Relaxed structures from a DFT study of these cases:
- an O vacancy near the interface of amorphous HfO2 on amorphous InGaZn4O7
- an O vacancy with added H near the interface of amorphous HfO2 on amorphous InGaZn4O7

They can include metastable forms and reference structures, such as a clean host or a free molecule. Learned potentials proposed many of the starting structures, and made any amorphous part.

A periodic cell (Ga11HHf40In11O156Zn44, charge +3), relaxed in r2SCAN:
263
Lattice="11 0 0 0 11 0 0 0 26.5684" pbc="T T T"
O 4.346 8.562 0.222
O 10.944 7.097 0.586
In 1.474 2.447 0.838
O 2.831 6.445 0.855
O 6.794 8.895 0.904
O 9.708 9.489 0.851
Zn 0.202 10.716 1.033
Zn 7.375 7.025 1.057
O 6.241 5.471 1.329
Zn 5.902 1.726 1.354
O 1.131 4.392 1.435
Zn 2.824 8.365 1.497
In 7.971 10.478 1.547
O 5.146 10.908 1.59
O 1.82 9.928 1.778
O 10.89 1.481 2.035
Zn 4.53 5.985 1.954
Zn 10.175 8.003 2.117
Zn 3.338 0.029 2.276
O 7.808 1.31 2.468
O 2.631 1.886 2.544
Zn 5.527 9.066 2.451
O 5.485 3.159 2.573
O 8.967 3.984 2.712
Zn 7.007 4.288 2.687
Zn 1.795 5.596 2.672
O 8.579 7.041 2.729
Ga 9.337 2.221 2.819
O 4.294 7.694 2.928
O 3.499 5.268 3.6
O 7.098 9.788 3.581
Zn 1.029 1.708 3.68
In 3.857 3.114 3.786
O 0.404 6.214 3.931
O 10.335 9.009 3.943
In 9.227 5.511 4.142
O 4.052 10.578 4.127
Zn 8.109 8.314 4.159
Zn 5.913 0.173 4.33
O 10.085 1.733 4.544
O 7.213 4.88 4.618
Ga 3.748 6.948 4.634
O 2.296 8.282 4.626
Zn 10.347 10.799 4.667
Ga 0.517 7.859 4.804
O 5.226 1.984 5.011
O 1.958 3.064 5.058
O 1.314 0.179 5.194
Ga 2.794 9.964 5.236
Zn 6.544 3.311 5.42
Zn 1.141 4.906 5.481
O 8.528 7.135 5.622
O 5.203 7.369 5.704
O 10.238 4.714 5.928
H 8.586 9.629 6.034
O 2.634 6.018 6.117
Zn 6.628 6.088 6.112
Zn 9.739 2.841 6.221
Ga 1.614 1.708 6.309
O 9.123 10.399 6.292
O 6.193 10.77 6.368
O 7.869 2.41 6.726
O 0.336 7.796 6.657
Zn 4.894 1.29 6.766
O 5.448 4.406 6.792
Zn 5.444 8.953 6.768
O 3.255 9.41 7
Ga 7.705 0.583 7.075
O 3.045 1.164 7.287
Zn 3.718 4.929 7.29
O 0.236 2.13 7.419
In 9.554 6.488 7.364
Zn 2.275 7.572 7.367
Zn 10.447 9.378 7.486
O 7.637 5.596 7.917
In 6.644 3.71 8.435
O 6.38 8.405 8.386
O 0.838 10.293 8.446
Ga 2.708 10.666 8.414
O 5.38 2.01 8.487
Zn 0.618 3.78 8.701
O 2.605 4.14 8.706
O 10.694 5.452 8.732
O 8.001 0.306 8.796
O 9.431 8.337 8.773
O 3.342 7.152 8.936
Zn 3.445 2.466 9.24
Ga 0.312 1.01 9.335
Zn 4.656 8.468 9.526
In 6.79 6.545 9.611
O 4.127 10.333 9.601
O 2.127 1.052 9.813
In 7.692 9.447 9.83
O 10.605 2.62 9.89
O 5.356 4.977 9.903
Zn 5.624 0.799 9.979
In 3.296 5.588 10.333
O 10.161 0.053 10.431
Zn 8.423 1.496 10.381
O 7.421 3.235 10.399
Ga 10.344 5.968 10.443
In 10.872 9.103 10.416
O 0.618 7.229 10.813
O 8.485 6.191 10.861
O 6.068 8.061 10.885
O 4.311 2.09 10.989
O 6.971 0.083 11.114
Zn 5.645 3.521 11.377
In 3.247 0.017 11.541
O 8.938 8.971 11.512
Zn 8.474 4.349 11.678
O 1.577 9.756 11.7
Zn 10.819 2.701 11.814
O 10.483 4.659 11.757
O 2.436 4.517 11.87
Zn 2.079 7.936 12.044
O 3.738 6.905 12.078
O 9.077 1.745 12.321
Zn 9.344 10.784 12.256
Zn 2.821 2.679 12.391
Zn 8.288 7.459 12.545
O 4.704 9.824 12.548
Ga 5.144 8.016 12.623
O 1.04 1.892 13.019
Zn 6.367 10.857 12.961
O 5.149 4.087 13.149
Zn 0.307 5.628 13.225
O 3.677 1.036 13.404
O 6.554 7.083 13.42
Zn 3.447 5.207 13.486
O 8.171 4.198 13.586
O 1.343 7.219 13.669
Zn 0.943 0.051 13.826
O 6.528 1.683 13.797
O 10.187 10.079 13.842
Ga 8.252 2.364 13.894
O 9.563 6.724 13.873
Zn 6.455 5.152 14.014
Zn 10.722 8.249 14.332
O 7.162 9.639 14.275
O 2.961 3.315 14.383
Zn 4.042 10.342 14.586
Hf 4.799 2.316 14.678
O 10.886 4.343 14.707
O 4.506 8.294 14.661
O 2.116 9.824 14.836
Hf 1.164 2.827 15.031
O 9.274 1.564 15.198
O 3.083 5.851 15.342
Hf 2.53 7.795 15.343
Hf 9.226 5.339 15.409
Hf 8.728 10.381 15.383
Hf 6.497 7.912 15.521
O 0.974 1.003 15.69
O 7.232 5.964 15.65
O 4.735 0.73 15.983
O 5.123 3.839 16.003
O 0.616 7.86 16.104
O 8.464 8.388 16.108
O 8.175 3.81 16.242
O 10.302 10.006 16.548
O 7.519 0.476 16.574
O 1.865 3.444 16.848
Hf 1.329 10.36 16.911
O 5.267 6.557 16.997
O 5.845 9.116 17.011
Hf 3.41 4.787 17.06
O 2.876 8.821 17.122
Hf 8.719 2.105 17.223
O 9.758 6.061 17.197
Hf 6.562 4.725 17.398
Hf 10.111 8.071 17.46
Hf 5.801 0.095 17.663
O 1.957 0.767 18.126
O 10.21 3.532 18.08
Hf 4.414 7.941 18.177
O 10.112 1.026 18.291
O 7.2 2.861 18.321
O 2.931 6.275 18.356
Hf 0.885 2.362 18.529
O 4.827 4.27 18.481
O 0.353 9.408 18.608
O 7.609 5.836 18.772
O 8.747 8.664 18.927
O 4.667 9.898 18.945
O 7.418 0.259 19.03
O 5.053 1.498 19.217
Hf 9.495 5.125 19.212
O 2.231 3.803 19.332
O 0.262 6.876 19.36
Hf 9.297 10.62 19.563
O 5.555 7.428 19.838
Hf 4.125 3.231 20.076
Hf 1.786 5.673 20.135
Hf 7.131 1.968 20.307
Hf 7.598 7.685 20.279
O 8.58 3.626 20.388
Hf 1.005 8.754 20.375
O 0.552 1.987 20.516
O 2.335 10.305 20.54
Hf 4.295 10.957 20.555
O 2.663 7.564 20.73
O 10.873 4.688 20.761
O 8.906 1.103 20.861
O 8.917 6.405 20.945
O 10.806 10.314 21.045
O 5.84 3.403 21.111
O 3.275 1.661 21.171
O 3.558 5.033 21.223
O 8.268 9.502 21.3
O 6.094 0.503 21.452
Hf 9.938 2.719 21.568
Hf 4.629 7.33 21.683
Hf 1.529 0.707 21.807
O 4.642 9.41 21.89
O 10.892 7.955 22.085
O 6.648 7.944 22.17
O 1.351 5.899 22.369
Hf 10.158 5.872 22.47
O 7.806 2.49 22.699
O 5.687 5.855 22.72
Hf 6.512 10.003 22.71
Hf 9.801 9.834 22.826
O 10.792 1.113 22.948
O 1.696 3.246 22.974
Hf 6.487 4.027 22.965
O 1.629 9.691 22.967
O 10.245 3.898 23.206
Hf 2.929 4.663 23.164
O 8.221 5.443 23.436
O 3.527 7.222 23.417
Hf 1.507 7.707 23.434
O 4.578 3.437 23.64
O 8.206 10.818 23.607
O 2.337 0.969 23.758
O 8.793 8.206 23.785
Hf 7.047 7.03 24.095
O 5.658 0.546 24.266
Hf 0.474 2.439 24.466
O 10.959 6.676 24.52
O 5.981 8.844 24.536
Hf 7.707 1.479 24.642
O 10.756 9.621 24.698
Hf 4.008 1.842 24.84
Zn 9.05 4.104 24.88
Hf 1.8 10.403 24.938
O 7.11 3.535 24.981
O 2.487 5.589 24.973
O 9.49 2.031 25.122
O 5.544 6.108 25.335
O 2.116 8.39 25.29
Hf 3.843 7.122 25.516
O 2.318 2.864 25.577
Hf 9.828 8.053 25.608
O 10.875 4.072 25.71
O 3.602 10.97 25.792
O 8.193 6.918 25.888
O 0.798 0.808 26.061
Hf 5.493 10.142 26.061
Zn 5.842 4.351 26.26
Hf 0.973 5.578 26.327
O 7.155 0.443 26.394
O 4.994 2.586 26.403

A periodic cell (Ga11HHf40In11O156Zn44, charge +3), relaxed in r2SCAN:
263
Lattice="11 0 0 0 11 0 0 0 26.5684" pbc="T T T"
O 4.351 8.537 0.244
O 10.921 7.101 0.603
In 1.457 2.462 0.815
O 9.687 9.498 0.847
O 2.808 6.449 0.854
O 6.792 8.894 0.913
Zn 0.184 10.718 1.02
Zn 7.371 7.015 1.092
O 6.195 5.482 1.331
Zn 5.879 1.712 1.402
O 1.11 4.397 1.431
Zn 2.808 8.366 1.507
In 7.955 10.48 1.578
O 5.122 10.886 1.661
O 1.805 9.934 1.785
O 10.828 1.504 1.97
Zn 4.482 5.982 1.969
Zn 10.096 7.999 2.118
Zn 3.311 0.042 2.298
O 7.768 1.345 2.422
O 2.577 1.886 2.531
Zn 5.551 9.008 2.454
O 5.395 3.172 2.567
O 8.889 4.025 2.683
Zn 6.926 4.284 2.696
Zn 1.719 5.575 2.713
Ga 9.291 2.268 2.771
O 8.504 7.093 2.781
O 4.266 7.703 2.963
Zn 0.945 1.658 3.613
O 3.444 5.26 3.59
O 7.046 9.806 3.606
In 3.791 3.105 3.807
O 0.305 6.173 3.936
O 10.247 9.01 3.935
In 9.142 5.524 4.147
Zn 8.153 8.429 4.307
O 3.86 10.77 4.286
Zn 5.808 0.119 4.38
O 10.028 1.796 4.492
O 2.185 8.205 4.523
O 7.132 4.89 4.617
Ga 3.686 6.9 4.651
Zn 10.165 10.822 4.721
Ga 0.396 7.826 4.784
O 5.211 2.016 5.028
O 1.861 3.057 5.009
O 1.162 0.133 5.145
Ga 2.598 9.854 5.167
Zn 6.518 3.343 5.455
Zn 1.07 4.886 5.508
O 8.461 7.08 5.647
O 5.118 7.335 5.748
H 3.442 0.675 5.902
O 10.165 4.689 5.956
O 2.565 5.997 6.098
Zn 6.594 6.1 6.135
Ga 1.457 1.694 6.202
Zn 9.623 2.822 6.2
O 9.175 10.531 6.332
O 6.083 10.768 6.392
O 0.25 7.795 6.634
O 3.123 1.013 6.786
O 7.774 2.357 6.782
Zn 5.38 8.926 6.815
Zn 5.116 1.489 6.862
O 5.406 4.412 6.886
O 3.129 9.345 6.945
Ga 7.746 0.43 6.992
O 0.174 2.095 7.395
In 9.51 6.482 7.371
Zn 2.134 7.546 7.353
Zn 10.278 9.4 7.388
Zn 3.79 5.268 7.472
O 7.623 5.578 7.968
Ga 2.676 10.569 8.345
O 6.248 8.346 8.445
In 6.641 3.712 8.483
O 0.805 10.143 8.458
O 5.234 2.079 8.631
O 10.729 5.561 8.745
O 3.414 6.965 8.723
O 7.585 0.266 8.784
Zn 0.663 3.903 8.757
O 2.602 4.248 8.825
O 9.368 8.345 8.776
Ga 0.281 1.072 9.155
O 2.16 1.112 9.318
Zn 3.428 2.593 9.324
In 6.78 6.542 9.647
O 4.089 10.277 9.59
Zn 5.732 0.543 9.704
Zn 4.576 8.354 9.691
O 10.756 2.679 9.887
In 7.7 9.399 9.855
O 5.338 4.99 10.029
O 10.031 0.152 10.213
In 10.878 9.207 10.281
Zn 8.325 1.425 10.434
O 7.415 3.213 10.436
In 3.264 5.661 10.418
Ga 10.373 6.085 10.46
O 0.664 7.363 10.773
O 8.516 6.216 10.868
O 6.285 8.117 10.96
O 4.078 2.184 11.115
O 6.935 0.102 11.154
Zn 5.622 3.461 11.412
O 3.767 7.457 11.508
O 9.045 9.024 11.506
In 3.395 0.102 11.569
Zn 8.541 4.375 11.644
O 10.56 4.714 11.71
O 1.566 10.032 11.738
Zn 10.801 2.718 11.791
Zn 2.032 8.159 12.048
O 2.462 4.794 12.151
Zn 9.452 10.794 12.249
O 9.113 1.72 12.33
Zn 2.753 2.786 12.46
Zn 8.305 7.51 12.53
Ga 5.192 8.078 12.61
O 4.779 9.885 12.602
O 1.039 1.937 13.003
Zn 6.445 10.883 13.006
Zn 0.627 5.527 13.133
O 5.173 4.065 13.209
O 6.555 7.062 13.4
O 3.698 1.023 13.495
O 8.232 4.189 13.548
O 1.45 7.248 13.625
Zn 1.05 0.002 13.729
Zn 3.541 5.053 13.82
O 6.572 1.698 13.851
Ga 8.302 2.367 13.913
O 9.562 6.749 13.86
O 10.247 10.068 13.855
Zn 6.533 5.147 13.965
Zn 10.761 8.205 14.289
O 7.216 9.607 14.267
O 2.945 3.246 14.448
O 10.954 4.367 14.646
O 4.518 8.203 14.589
Zn 4.079 10.323 14.604
Hf 4.819 2.27 14.735
O 2.179 9.79 14.834
Hf 1.117 2.764 15.049
O 9.357 1.581 15.202
Hf 9.286 5.341 15.347
Hf 2.562 7.775 15.358
Hf 8.78 10.361 15.382
O 3.044 5.816 15.506
Hf 6.539 7.882 15.513
O 0.999 0.919 15.638
O 7.27 5.939 15.619
O 4.768 0.7 16.025
O 5.067 3.817 16.064
O 0.636 7.883 16.08
O 8.482 8.378 16.123
O 8.206 3.801 16.209
O 7.564 0.473 16.556
O 10.306 9.998 16.593
O 1.82 3.375 16.854
Hf 1.348 10.319 16.889
O 5.353 6.57 17.005
O 5.854 9.118 16.967
O 2.918 8.791 17.124
Hf 8.746 2.11 17.222
Hf 3.366 4.702 17.216
O 9.804 6.041 17.157
Hf 6.588 4.724 17.375
Hf 10.131 8.044 17.461
Hf 5.852 0.073 17.672
O 1.96 0.732 18.108
O 10.23 3.52 18.081
Hf 4.467 7.924 18.177
O 10.139 1.021 18.301
O 7.225 2.852 18.311
O 2.981 6.284 18.43
Hf 0.892 2.32 18.537
O 4.88 4.275 18.536
O 0.396 9.361 18.609
O 7.652 5.815 18.753
O 8.777 8.64 18.937
O 7.457 0.248 19.027
O 4.726 9.873 18.956
O 5.086 1.484 19.224
Hf 9.533 5.117 19.204
O 2.298 3.821 19.252
O 0.27 6.829 19.359
Hf 9.324 10.601 19.564
O 5.582 7.411 19.857
Hf 4.165 3.216 20.111
Hf 1.798 5.655 20.174
Hf 7.165 1.959 20.308
Hf 7.626 7.675 20.301
O 8.611 3.607 20.387
Hf 1.027 8.744 20.389
O 0.592 1.982 20.526
O 2.364 10.288 20.545
Hf 4.326 10.941 20.556
O 10.901 4.661 20.768
O 2.652 7.535 20.807
O 8.935 1.087 20.865
O 8.928 6.377 20.959
O 10.831 10.301 21.045
O 5.875 3.385 21.129
O 3.3 1.644 21.172
O 3.552 4.974 21.258
O 8.297 9.487 21.302
O 6.124 0.487 21.45
Hf 9.965 2.707 21.572
Hf 4.653 7.322 21.706
Hf 1.557 0.69 21.821
O 4.659 9.401 21.901
O 10.906 7.932 22.088
O 6.667 7.945 22.19
O 1.355 5.858 22.4
Hf 10.165 5.856 22.491
O 7.826 2.479 22.713
O 5.721 5.842 22.71
Hf 6.526 10.002 22.729
Hf 9.825 9.824 22.833
O 10.812 1.086 22.955
O 1.695 3.19 22.958
Hf 6.508 4.013 22.989
O 1.629 9.67 22.967
O 10.255 3.88 23.215
Hf 2.92 4.61 23.195
O 3.553 7.206 23.436
Hf 1.532 7.682 23.431
O 8.241 5.431 23.467
O 8.227 10.808 23.611
O 4.594 3.416 23.651
O 2.381 0.929 23.755
O 8.806 8.197 23.792
Hf 7.058 7.021 24.111
O 5.673 0.522 24.258
Hf 0.479 2.415 24.472
O 10.966 6.673 24.532
O 5.989 8.832 24.554
Hf 7.716 1.458 24.661
O 10.765 9.621 24.711
Hf 4.032 1.812 24.852
Zn 9.066 4.082 24.898
Hf 1.816 10.382 24.941
O 7.124 3.517 25.001
O 2.486 5.574 24.983
O 9.501 2.014 25.136
O 5.548 6.082 25.326
O 2.127 8.372 25.29
Hf 3.85 7.099 25.532
O 2.338 2.848 25.556
Hf 9.825 8.059 25.62
O 10.9 4.056 25.712
O 3.616 10.949 25.81
O 8.184 6.931 25.911
O 0.816 0.8 26.049
Hf 5.502 10.112 26.083
Zn 5.844 4.332 26.275
Hf 0.966 5.596 26.335
O 7.152 0.406 26.394
O 5.02 2.552 26.41

A periodic cell (Ga11HHf40In11O156Zn44, charge +3), relaxed in r2SCAN:
263
Lattice="11 0 0 0 11 0 0 0 26.5684" pbc="T T T"
O 4.349 8.561 0.223
O 10.935 7.104 0.599
In 1.482 2.456 0.841
O 2.829 6.448 0.853
O 6.791 8.904 0.913
O 9.702 9.5 0.853
Zn 0.195 10.726 1.027
Zn 7.394 7.04 1.102
O 6.243 5.485 1.335
Zn 5.896 1.737 1.382
O 1.129 4.4 1.435
Zn 2.832 8.371 1.507
In 7.968 10.488 1.57
O 5.155 10.914 1.602
O 1.823 9.939 1.751
O 10.881 1.494 2.004
Zn 4.527 5.979 1.964
Zn 10.156 8.021 2.131
Zn 3.341 0.031 2.274
O 7.805 1.351 2.442
Zn 5.553 9.056 2.481
O 2.621 1.885 2.551
O 5.45 3.186 2.572
O 8.967 4.024 2.665
Zn 6.998 4.282 2.687
Zn 1.776 5.61 2.674
Ga 9.341 2.261 2.784
O 8.564 7.1 2.777
O 4.288 7.699 2.929
O 3.478 5.275 3.598
O 7.112 9.806 3.584
Zn 1.008 1.666 3.665
In 3.836 3.12 3.804
O 0.389 6.22 3.938
O 10.316 9.034 3.967
In 9.215 5.527 4.129
O 4.039 10.57 4.124
Zn 5.903 0.172 4.325
Zn 8.219 8.434 4.293
O 10.094 1.802 4.509
O 7.23 4.826 4.618
Ga 3.726 6.953 4.629
O 2.271 8.289 4.609
Ga 0.494 7.87 4.81
Zn 10.256 10.836 4.773
O 5.209 1.984 5.011
O 1.946 3.066 5.068
O 1.296 0.193 5.178
Ga 2.772 9.969 5.231
Zn 6.536 3.285 5.44
Zn 1.148 4.906 5.461
O 8.508 7.075 5.632
O 5.19 7.335 5.705
O 10.252 4.696 5.942
O 2.62 6.034 6.107
Zn 6.65 6.065 6.088
Zn 9.687 2.835 6.178
Ga 1.609 1.702 6.292
O 6.166 10.758 6.339
O 9.238 10.589 6.376
O 0.297 7.784 6.667
Zn 5.556 8.93 6.687
Zn 4.895 1.26 6.763
O 7.855 2.375 6.781
O 5.469 4.438 6.804
Ga 7.771 0.469 7.024
O 3.199 9.382 6.992
O 3.03 1.119 7.259
Zn 2.242 7.598 7.33
Zn 3.818 5.159 7.367
In 9.555 6.465 7.356
Zn 10.298 9.389 7.393
O 0.26 2.14 7.48
O 7.669 5.545 7.944
In 6.668 3.655 8.401
O 6.373 8.331 8.353
Ga 2.674 10.632 8.388
O 5.312 2.035 8.482
Zn 0.807 3.909 8.539
O 0.806 10.213 8.455
O 2.698 4.163 8.707
O 7.605 0.259 8.811
O 10.61 5.364 8.763
O 3.432 7.001 8.812
O 9.413 8.325 8.786
Ga 0.307 1.013 9.196
Zn 3.461 2.446 9.227
Zn 4.651 8.418 9.434
In 6.79 6.499 9.596
O 4.089 10.279 9.581
H 9.919 3.072 9.691
Zn 5.651 0.655 9.81
O 2.082 1.071 9.761
In 7.665 9.377 9.828
O 10.807 2.766 9.931
O 5.393 4.919 9.947
O 10.034 0.179 10.255
In 10.877 9.168 10.306
O 7.516 3.2 10.373
In 3.343 5.562 10.367
Zn 8.221 1.346 10.482
Ga 10.343 6.007 10.453
O 0.626 7.271 10.737
O 8.483 6.222 10.879
O 6.057 8.04 10.851
O 4.29 2.033 10.994
O 6.893 0.016 11.172
Zn 5.652 3.436 11.364
In 3.262 0.025 11.522
O 8.988 9.009 11.49
O 1.544 9.799 11.643
Zn 8.43 4.404 11.704
O 10.459 4.687 11.773
O 2.427 4.509 11.889
Zn 10.788 2.761 11.962
O 3.711 6.927 12.045
Zn 2.044 7.972 12.011
Zn 9.417 10.786 12.237
O 9.093 1.734 12.329
Zn 2.836 2.666 12.398
Zn 8.3 7.502 12.552
Ga 5.14 8.005 12.593
O 4.668 9.798 12.554
O 1.054 1.891 13.038
Zn 6.326 10.837 13.007
O 5.154 4.068 13.128
Zn 0.311 5.649 13.243
O 3.683 1.02 13.423
O 6.553 7.084 13.402
Zn 3.446 5.186 13.495
O 8.162 4.186 13.593
O 1.346 7.245 13.646
O 6.532 1.675 13.804
O 10.195 10.087 13.846
Zn 0.947 0.068 13.864
Ga 8.251 2.355 13.915
O 9.563 6.735 13.874
Zn 6.438 5.147 14.015
Zn 10.728 8.257 14.347
O 7.172 9.623 14.286
O 2.97 3.304 14.393
Zn 4.03 10.33 14.593
Hf 4.803 2.304 14.693
O 10.882 4.34 14.697
O 4.509 8.289 14.675
O 2.104 9.82 14.847
Hf 1.179 2.844 15.066
O 9.285 1.556 15.204
O 3.079 5.848 15.329
Hf 2.528 7.793 15.343
Hf 9.223 5.347 15.416
Hf 8.739 10.365 15.4
Hf 6.497 7.913 15.522
O 7.228 5.962 15.643
O 0.988 1.018 15.713
O 4.742 0.722 15.995
O 5.136 3.842 15.993
O 0.619 7.801 16.102
O 8.475 8.378 16.117
O 8.185 3.806 16.239
O 10.336 9.98 16.535
O 7.532 0.463 16.582
O 1.876 3.467 16.865
Hf 1.349 10.369 16.939
O 5.252 6.54 17
O 5.856 9.103 17.023
Hf 3.426 4.811 17.068
O 2.879 8.824 17.121
Hf 8.73 2.101 17.232
O 9.754 6.05 17.206
Hf 6.567 4.715 17.403
Hf 10.134 8.057 17.477
Hf 5.809 0.09 17.678
O 1.973 0.782 18.144
O 10.212 3.524 18.085
Hf 4.417 7.938 18.185
O 10.12 1.01 18.29
O 7.205 2.854 18.319
O 2.933 6.283 18.365
O 4.83 4.259 18.48
Hf 0.886 2.368 18.551
O 0.376 9.403 18.611
O 7.605 5.826 18.771
O 8.76 8.661 18.932
O 4.663 9.899 18.947
O 7.418 0.255 19.039
O 5.06 1.497 19.223
Hf 9.491 5.123 19.223
O 2.227 3.806 19.35
O 0.259 6.877 19.355
Hf 9.296 10.616 19.578
O 5.559 7.433 19.843
Hf 4.125 3.233 20.086
Hf 1.777 5.671 20.155
Hf 7.13 1.967 20.319
Hf 7.601 7.696 20.293
O 8.582 3.623 20.387
Hf 1.01 8.758 20.392
O 0.546 1.988 20.526
O 2.337 10.308 20.551
Hf 4.297 10.958 20.562
O 2.661 7.563 20.741
O 10.87 4.692 20.768
O 8.906 1.104 20.866
O 8.912 6.404 20.95
O 5.841 3.407 21.115
O 10.806 10.315 21.052
O 3.276 1.664 21.172
O 3.556 5.031 21.233
O 8.271 9.502 21.302
O 6.094 0.506 21.46
Hf 9.932 2.721 21.584
Hf 4.632 7.33 21.695
Hf 1.531 0.71 21.821
O 4.644 9.412 21.895
O 10.893 7.951 22.09
O 6.649 7.949 22.18
O 1.35 5.894 22.377
Hf 10.15 5.878 22.486
O 7.811 2.498 22.696
O 5.693 5.856 22.72
Hf 6.511 10.008 22.725
Hf 9.809 9.835 22.841
O 10.794 1.113 22.957
O 1.693 3.233 22.973
Hf 6.488 4.03 22.975
O 1.621 9.688 22.972
O 10.244 3.904 23.214
Hf 2.923 4.653 23.175
O 8.224 5.45 23.448
O 3.53 7.226 23.424
Hf 1.508 7.703 23.445
O 4.579 3.436 23.643
O 8.211 10.826 23.603
O 2.355 0.959 23.759
O 8.795 8.211 23.794
Hf 7.047 7.035 24.112
O 5.665 0.544 24.266
Hf 0.476 2.436 24.479
O 10.953 6.68 24.528
O 5.987 8.849 24.543
Hf 7.708 1.476 24.657
O 10.757 9.626 24.71
Hf 4.019 1.839 24.851
Zn 9.054 4.103 24.891
Hf 1.809 10.402 24.948
O 7.115 3.536 24.985
O 2.477 5.593 24.971
O 9.492 2.034 25.126
O 5.541 6.103 25.333
O 2.116 8.388 25.296
Hf 3.842 7.119 25.527
O 2.329 2.865 25.577
Hf 9.822 8.063 25.627
O 10.882 4.072 25.713
O 3.609 10.972 25.802
O 8.184 6.933 25.907
O 0.803 0.816 26.05
Hf 5.502 10.137 26.08
Zn 5.855 4.355 26.274
Hf 0.967 5.589 26.334
O 7.173 0.426 26.388
O 5.015 2.582 26.405
